Relaxed structures from a DFT study of an ordered monolayer of the phosphonic acid C4H11O3P (R-PO(OH)2 → RPO3H* + ½ H2, R = butyl) on bare Mo(110)

They can include metastable forms, forms that only their symmetry keeps from distorting, and reference structures, such as a clean host or a free molecule. Many lattices were held, and may come from another functional. Learned potentials proposed many of the starting structures, and made any amorphous part.

A slab (4 C, 10 H, 12 Mo, 3 O and 1 P atoms), relaxed in rev-vdW-DF2 with the first 6 atoms held:
30
Lattice="0.9076 5.1342 0 -3.6304 2.5671 0 0 0 36" pbc="T T F"
Mo -1.815 1.284 1
Mo -2.723 3.851 1
Mo 0 3.851 1
Mo 0 0 3.223
Mo -0.908 2.567 3.223
Mo -1.815 5.134 3.223
Mo 0 3.849 5.438
Mo -2.722 3.854 5.446
Mo -1.814 1.284 5.458
Mo -0.92 2.565 7.65
Mo -1.813 5.132 7.599
Mo -2.72 7.693 7.602
O -0.951 2.391 9.837
O 0.77 5.086 9.81
O -1.694 5.465 9.962
H -2.403 6.205 10.036
P -1.152 0.966 10.336
C -1.109 0.931 12.139
H -2.578 3.693 12.225
H -0.308 5.002 12.42
H -2.009 1.449 12.518
H 0.181 2.619 12.558
C 0.165 1.53 12.747
C -3.371 3.82 14.25
H -3.383 2.725 14.414
H -1.207 4.025 14.443
H -0.647 1.639 14.751
H -2.108 5.517 14.784
C -2.128 4.421 14.902
H -2.087 4.199 15.979

A slab (4 C, 10 H, 12 Mo, 3 O and 1 P atoms), relaxed in rev-vdW-DF2 with the first 6 atoms held:
30
Lattice="0.9076 5.1342 0 -3.6304 2.5671 0 0 0 36" pbc="T T F"
Mo -1.815 1.284 1
Mo -2.723 3.851 1
Mo 0 3.851 1
Mo 0 0 3.223
Mo -0.908 2.567 3.223
Mo -1.815 5.134 3.223
Mo -2.723 3.849 5.424
Mo -1.814 1.284 5.464
Mo -0.001 3.851 5.463
Mo -0.909 2.558 7.534
Mo -1.808 5.115 7.649
Mo -0.003 0.018 7.676
O -3.38 2.537 9.792
O -1.951 5.159 9.808
H -1.095 4.089 10.519
P -2.546 6.359 10.582
O -0.415 3.472 10.985
H -1.466 1.45 11.77
C -1.604 6.474 12.106
H -2.93 3.432 12.482
H -1.685 5.496 12.613
C -2.882 2.485 13.052
H 0.648 4.887 13.474
H -0.866 2.814 13.724
C -1.854 2.618 14.179
H -1.764 1.648 14.703
H -2.285 4.696 14.704
C -2.188 3.712 15.192
H -3.14 3.505 15.707
H -1.403 3.796 15.961

A slab (4 C, 10 H, 12 Mo, 3 O and 1 P atoms), relaxed in rev-vdW-DF2 with the first 6 atoms held:
30
Lattice="0.9076 5.1342 0 -3.6304 2.5671 0 0 0 36" pbc="T T F"
Mo -1.815 1.284 1
Mo -2.723 3.851 1
Mo 0 3.851 1
Mo 0 0 3.223
Mo -0.908 2.567 3.223
Mo -1.815 5.134 3.223
Mo -2.729 3.84 5.444
Mo 0.005 3.859 5.444
Mo -1.814 1.283 5.468
Mo -1.79 5.127 7.549
Mo -0.938 2.57 7.565
Mo -3.617 2.581 7.732
O -0.531 1.449 9.542
O -2.17 6.178 9.568
H 0.011 4.141 10.391
P -0.845 6.149 10.383
O -0.577 4.702 10.986
H -2.209 3.053 11.445
C -1.984 2.045 11.833
H 0.119 2.362 12.275
H -1.991 6.813 12.332
C -0.807 2.086 12.813
H -0.635 1.079 13.234
H -1.213 4.086 13.5
C -1.061 3.086 13.944
H -2.01 2.826 14.449
H -2.602 5.968 14.502
C 0.066 3.138 14.974
H 0.2 2.164 15.471
H -0.14 3.887 15.755

A slab (8 C, 20 H, 28 Mo, 6 O and 2 P atoms), relaxed in rev-vdW-DF2 with the first 14 atoms held:
64
Lattice="4.538 10.2683 0 -3.6304 2.5671 0 0 0 36" pbc="T T F"
Mo -1.815 1.284 1
Mo -2.723 3.851 1
Mo 0 3.851 1
Mo -0.908 6.418 1
Mo 1.815 6.418 1
Mo 0.908 8.985 1
Mo 3.63 8.985 1
Mo 0 0 3.223
Mo -0.908 2.567 3.223
Mo -1.815 5.134 3.223
Mo 0.908 5.134 3.223
Mo 0 7.701 3.223
Mo 2.723 7.701 3.223
Mo 1.815 10.268 3.223
Mo 0.008 3.849 5.414
Mo -2.733 3.852 5.469
Mo -0.9 6.407 5.464
Mo 1.819 6.414 5.471
Mo 0.896 8.979 5.453
Mo 3.635 8.991 5.47
Mo 2.711 11.554 5.478
Mo -1.814 5.148 7.536
Mo -0.894 2.587 7.572
Mo 0.035 7.737 7.626
Mo 2.731 7.663 7.62
Mo 1.782 10.293 7.573
Mo 0.936 5.094 7.652
Mo -0.006 0.033 7.76
O -2.098 2.601 9.485
O 1.209 7.716 9.523
O 2.98 10.333 9.599
O 1.273 5.17 9.875
P 2.588 11.618 10.384
P 0.995 6.547 10.523
H -1.217 6.953 10.546
H 0.432 11.678 10.571
H 0.235 1.721 11.082
O -0.46 6.565 11.127
O 1.203 11.396 11.145
H -0.515 9.369 11.499
C -0.718 1.676 11.643
H -1.059 3.816 11.739
C 2.095 6.783 11.924
H 1.86 8.935 12.102
H -0.658 0.794 12.305
C -0.937 2.969 12.438
H 2.031 5.879 12.553
H 1.16 3.348 12.761
C 1.831 8.044 12.755
H -1.871 2.894 13.025
H 0.812 8.002 13.178
C 0.243 3.251 13.371
H 0.235 10.778 13.446
H -0.14 5.388 13.59
C 2.854 8.19 13.884
H 0.404 2.378 14.03
H 2.674 10.354 14.132
C 0.048 4.506 14.222
H 2.81 7.289 14.525
C 2.638 9.436 14.743
H 0.937 4.709 14.841
H -0.812 4.396 14.903
H 1.657 9.415 15.244
H 3.411 9.522 15.523

A slab (8 C, 20 H, 28 Mo, 6 O and 2 P atoms), relaxed in rev-vdW-DF2 with the first 14 atoms held:
64
Lattice="4.538 10.2683 0 -3.6304 2.5671 0 0 0 36" pbc="T T F"
Mo -1.815 1.284 1
Mo -2.723 3.851 1
Mo 0 3.851 1
Mo -0.908 6.418 1
Mo 1.815 6.418 1
Mo 0.908 8.985 1
Mo 3.63 8.985 1
Mo 0 0 3.223
Mo -0.908 2.567 3.223
Mo -1.815 5.134 3.223
Mo 0.908 5.134 3.223
Mo 0 7.701 3.223
Mo 2.723 7.701 3.223
Mo 1.815 10.268 3.223
Mo -1.817 1.288 5.443
Mo -0.9 6.413 5.421
Mo 3.626 8.986 5.449
Mo -2.725 3.852 5.468
Mo 0.009 3.859 5.47
Mo 1.812 6.41 5.473
Mo 0.907 8.984 5.472
Mo 0.911 5.135 7.541
Mo 0.001 0.011 7.604
Mo -0.93 2.565 7.61
Mo 2.728 7.718 7.618
Mo 1.808 10.264 7.609
Mo -1.798 5.144 7.695
Mo 0 7.682 7.704
O -0.944 2.409 9.809
O -2.004 5.037 9.847
O 2.887 7.793 9.84
O 0.045 7.917 9.868
O 1.714 9.958 9.993
H -2.417 2.417 10.089
O -3.375 2.804 10.062
H 2.405 9.19 10.052
P 0.353 1.828 10.376
P 0.256 9.334 10.374
H -0.148 4.151 11.937
C 0.304 2.035 12.167
C 0.205 9.344 12.179
H 1.545 3.803 12.273
H 3.534 8.923 12.344
H -0.682 1.67 12.511
C 0.516 3.51 12.548
H 2.815 6.453 12.454
H 0.896 8.558 12.538
H 1.58 10.979 12.536
H -2.56 3.956 12.63
C 0.541 10.706 12.798
H -0.092 5.913 13.799
C 0.264 3.775 14.034
H -0.781 3.504 14.28
H 1.577 5.499 14.26
C 0.369 10.728 14.318
C 0.518 5.233 14.417
H 3.723 10.318 14.502
H 0.903 3.11 14.644
H 2.955 7.898 14.57
H -2.764 2.079 14.717
H 0.999 9.94 14.77
C 0.723 12.084 14.925
H 0.278 5.426 15.474
H 0.587 12.091 16.017

A slab (8 C, 20 H, 28 Mo, 6 O and 2 P atoms), relaxed in rev-vdW-DF2 with the first 14 atoms held:
64
Lattice="-9.076 2.5671 0 -0.9076 -5.1342 0 0 0 36" pbc="T T F"
Mo -2.723 -3.851 1
Mo -9.076 -1.284 1
Mo -6.353 -1.284 1
Mo -3.63 -1.284 1
Mo -0.908 -1.284 1
Mo -7.261 1.283 1
Mo -4.538 1.284 1
Mo -7.261 -2.567 3.223
Mo -4.538 -2.567 3.223
Mo -1.815 -2.567 3.223
Mo -8.168 0 3.223
Mo -5.446 0 3.223
Mo -2.723 0 3.223
Mo 0 0 3.223
Mo -7.249 1.298 5.436
Mo -2.73 -3.843 5.466
Mo -9.085 -1.276 5.458
Mo -6.347 -1.282 5.468
Mo -3.625 -1.291 5.455
Mo -0.919 -1.289 5.454
Mo -4.532 1.281 5.471
Mo -7.26 -2.534 7.603
Mo -8.18 -0.023 7.571
Mo -5.444 0.049 7.594
Mo -2.704 -0.021 7.647
Mo -9.078 2.498 7.56
Mo -4.537 -2.585 7.653
Mo -1.846 -2.553 7.685
O -8.021 -1.094 9.535
O -4.915 -2.76 9.877
O -1.354 -2.647 9.892
O -0.031 -0.032 9.945
O -2.674 0.113 9.944
O -5.225 0.091 10.009
H -5.12 -0.9 10.134
H -1.04 -0.059 10.086
P -9.389 -1.129 10.255
P -3.875 0.941 10.402
H -7.643 0.562 11.843
C -8.979 -1.14 12.011
H -3.323 -2.533 12.113
H -8.228 -1.945 12.109
C -3.952 1.061 12.203
H -5.791 -3.516 12.413
C -8.414 0.183 12.539
H -0.786 -4.018 12.594
H -4.073 0.052 12.637
H -9.219 0.942 12.557
H -2.799 -4.051 12.846
C -3.645 -3.343 12.795
H -6.951 -0.675 13.875
C -7.818 0.011 13.94
H -6.627 1.842 13.984
H -4.766 -2.061 14.122
H -2.361 -1.232 14.092
C -3.913 -2.764 14.185
H -8.553 -0.496 14.591
C -7.388 1.324 14.589
H -8.246 2.009 14.699
C -2.694 -2.044 14.762
H -4.234 -3.57 14.87
H -1.846 -2.737 14.883
H -6.961 1.158 15.59
H -2.909 -1.604 15.747

A slab (4 C, 10 H, 16 Mo, 3 O and 1 P atoms), relaxed in rev-vdW-DF2 with the first 8 atoms held:
34
Lattice="-5.4456 0 0 -0.9076 -5.1342 0 0 0 36" pbc="T T F"
Mo -5.446 -3.851 1
Mo -2.723 -3.851 1
Mo -3.63 -1.284 1
Mo -0.908 -1.284 1
Mo -4.538 -2.567 3.223
Mo -1.815 -2.567 3.223
Mo -2.723 0 3.223
Mo 0 0 3.223
Mo -5.457 -3.862 5.451
Mo -2.716 -3.844 5.455
Mo -3.63 -1.284 5.453
Mo -0.908 -1.281 5.466
Mo -6.341 -5.13 7.641
Mo -3.631 -5.104 7.602
Mo -4.542 -2.592 7.58
Mo -1.806 -2.55 7.638
O -4.863 -1.448 9.494
O -2.316 -1.13 9.48
H -3.108 -3.637 9.936
P -3.554 -1.581 10.312
O -3.299 -3.088 10.77
H -5.604 -4.06 11.071
H -0.332 -0.095 11.831
C -5.694 -4.751 11.926
C -3.687 -0.685 11.869
H -2.701 -0.223 12.049
H -1.077 -2.162 12.476
H -3.84 -1.44 12.658
C -5.594 -3.972 13.239
H -4.57 -3.563 13.322
H -2.195 -3.232 13.341
C -1.166 -2.839 13.341
H -5.713 -4.668 14.091
H -1.025 -2.248 14.26

A slab (4 C, 10 H, 16 Mo, 3 O and 1 P atoms), relaxed in rev-vdW-DF2 with the first 8 atoms held:
34
Lattice="-5.4456 0 0 -0.9076 -5.1342 0 0 0 36" pbc="T T F"
Mo -5.446 -3.851 1
Mo -2.723 -3.851 1
Mo -3.63 -1.284 1
Mo -0.908 -1.284 1
Mo -4.538 -2.567 3.223
Mo -1.815 -2.567 3.223
Mo -2.723 0 3.223
Mo 0 0 3.223
Mo -5.438 -3.865 5.463
Mo -2.71 -3.854 5.47
Mo -3.644 -1.265 5.46
Mo -0.921 -1.288 5.456
Mo -3.575 -5.108 7.633
Mo -4.557 -2.581 7.592
Mo -1.807 -2.532 7.56
Mo -0.024 -0.026 7.669
O -4.066 -3.729 9.497
O -6.213 -5.126 9.9
H -0.321 -1.786 10.281
P -5.305 -3.993 10.399
O -0.729 -2.658 10.556
H -3.255 -1.31 11.632
H -1.925 -0.156 11.57
C -4.737 -4.385 12.062
C -2.838 -0.417 12.135
H -4.284 -3.466 12.476
H -5.641 -4.593 12.665
H -1.86 -2.809 13.24
H -0.531 -1.64 13.222
C -2.489 -0.752 13.589
C -1.482 -1.892 13.72
H -3.001 -4.979 14.083
H -3.418 -1.01 14.133
H -1.266 -2.12 14.776

A slab (4 C, 10 H, 16 Mo, 3 O and 1 P atoms), relaxed in rev-vdW-DF2 with the first 8 atoms held:
34
Lattice="-5.4456 0 0 -0.9076 -5.1342 0 0 0 36" pbc="T T F"
Mo -5.446 -3.851 1
Mo -2.723 -3.851 1
Mo -3.63 -1.284 1
Mo -0.908 -1.284 1
Mo -4.538 -2.567 3.223
Mo -1.815 -2.567 3.223
Mo -2.723 0 3.223
Mo 0 0 3.223
Mo -0.921 -1.286 5.439
Mo -5.433 -3.865 5.473
Mo -2.706 -3.863 5.461
Mo -3.659 -1.267 5.466
Mo -1.798 -2.518 7.539
Mo -3.522 -5.112 7.615
Mo -4.596 -2.544 7.605
Mo -0.014 -0.019 7.743
O -3.931 -3.76 9.387
O -6.151 -4.979 9.901
H -5.65 -1.986 10.409
P -5.021 -4.099 10.453
O -5.547 -2.72 11.074
H -2.829 -0.687 11.346
C -4.215 -4.939 11.817
H -2.492 -3.625 11.817
H -4.084 -0.191 12.499
C -3.178 -4.083 12.551
H -0.918 -0.565 13.022
H -3.69 -3.251 13.069
C -2.371 -4.901 13.561
H -0.731 -3.465 13.691
H -2.154 -0.285 14.252
C -1.396 -4.035 14.36
H -6.215 -4.645 15.031
H -1.938 -3.305 14.983

A slab (4 C, 10 H, 16 Mo, 3 O and 1 P atoms), relaxed in rev-vdW-DF2 with the first 8 atoms held:
34
Lattice="5.4456 0 0 -1.8152 5.1342 0 0 0 36" pbc="T T F"
Mo 0.908 1.284 1
Mo 3.63 1.284 1
Mo 0 3.851 1
Mo 2.723 3.851 1
Mo 0 0 3.223
Mo 2.723 0 3.223
Mo -0.908 2.567 3.223
Mo 1.815 2.567 3.223
Mo 3.64 1.273 5.421
Mo 0.909 1.29 5.477
Mo 2.722 3.846 5.479
Mo -0.013 3.859 5.459
Mo 1.847 2.55 7.53
Mo 5.416 0.039 7.601
Mo -0.902 2.573 7.689
Mo 0.897 5.12 7.682
O -0.781 2.746 9.844
O 0.779 4.869 9.924
O 0.083 0.006 9.963
H 2.784 4.861 10.189
P -0.494 4.146 10.377
H 3.205 1.065 12.141
C -0.581 4.036 12.176
H 3.879 3.58 12.371
H 0.77 0.991 12.542
H 0.168 3.282 12.482
C 1.4 0.195 12.982
C 2.846 0.685 13.114
H 1.678 4.958 13.371
H 0.998 0.01 13.996
H 2.369 2.64 13.971
C 2.984 1.752 14.201
H 4.026 2.087 14.318
H 2.646 1.365 15.176
